Relaxed crystal structures

Ba2Cu3O4Br2 (I4/mmm), relaxed in PBE:
{"group": "I4/mmm", "cell": {"a": 5.571, "c": 15.181}, "sites": [["Ba", "4e", 0, 0, 0.3699], ["Cu", "2a", 0, 0, 0], ["Cu", "4c", 0, 0.5, 0], ["O", "8h", 0.2446, 0.2446, 0], ["Br", "4d", 0, 0.5, 0.25]]}

Ba3Mn2O8 (R-3m), relaxed in PBE:
{"group": "R-3m", "cell": {"a": 5.776, "c": 21.549}, "sites": [["Ba", "3a", 0, 0, 0], ["Ba", "6c", 0, 0, 0.2076], ["Mn", "6c", 0, 0, 0.407], ["O", "6c", 0, 0, 0.3289], ["O", "18h", 0.1606, 0.8394, 0.566]]}

BaMnCl6 (R-3), relaxed in PBE:
{"group": "R-3", "cell": {"a": 9.7, "c": 7.884}, "sites": [["Mn", "3a", 0, 0, 0], ["Ba", "3b", 0, 0, 0.5], ["Cl", "18f", 0.1475, 0.2156, 0.1701]]}

BaMnCl6 (R-3), relaxed in PBE:
{"group": "R-3", "cell": {"a": 6.564, "c": 18.14}, "sites": [["Mn", "3a", 0, 0, 0], ["Ba", "3b", 0, 0, 0.5], ["Cl", "18f", 0.3104, 0.2502, 0.0724]]}

Ba2MnSbO6 (Fm-3m), relaxed in PBE:
{"group": "Fm-3m", "cell": {"a": 8.16}, "sites": [["Ba", "8c", 0.25, 0.25, 0.25], ["Mn", "4a", 0, 0, 0], ["Sb", "4b", 0.5, 0.5, 0.5], ["O", "24e", 0.2485, 0, 0]]}

BaCr2Cl6 (Cmcm), relaxed in PBE:
{"group": "Cmcm", "cell": {"a": 9.595, "b": 9.994, "c": 9.825}, "sites": [["Ba", "4c", 0, 0.009, 0.25], ["Cr", "8d", 0.25, 0.25, 0], ["Cl", "8e", 0.2181, 0, 0], ["Cl", "8f", 0, 0.2658, 0.0535], ["Cl", "8g", 0.1996, 0.7453, 0.25]]}

BaCrCl4 (I41/a), relaxed in PBE:
{"group": "I4_1/a", "origin": 1, "cell": {"a": 7.088, "c": 14.168}, "sites": [["Cr", "4a", 0, 0, 0], ["Ba", "4b", 0, 0, 0.5], ["Cl", "16f", 0.281, 0.1349, 0.0585]]}

BaCrCl4 (I41md), relaxed in PBE:
{"group": "I4_1md", "cell": {"a": 9.585, "c": 8.438}, "sites": [["Cr", "4a", 0, 0, 0], ["Ba", "4a", 0, 0, 0.4999], ["Cl", "8b", 0, 0.1752, 0.1983], ["Cl", "8b", 0, 0.18, 0.7981]]}

BaCrI4 (I41md), relaxed in PBE:
{"group": "I4_1md", "cell": {"a": 10.874, "c": 9.492}, "sites": [["Cr", "4a", 0, 0, 0], ["Ba", "4a", 0, 0, 0.4968], ["I", "8b", 0, 0.1802, 0.2013], ["I", "8b", 0, 0.1824, 0.792]]}

BaCrI4 (I4/mcm), relaxed in PBE:
{"group": "I4/mcm", "cell": {"a": 8.232, "c": 15.041}, "sites": [["Ba", "4a", 0, 0, 0.25], ["Cr", "4d", 0, 0.5, 0], ["I", "16l", 0.1694, 0.6694, 0.1266]]}
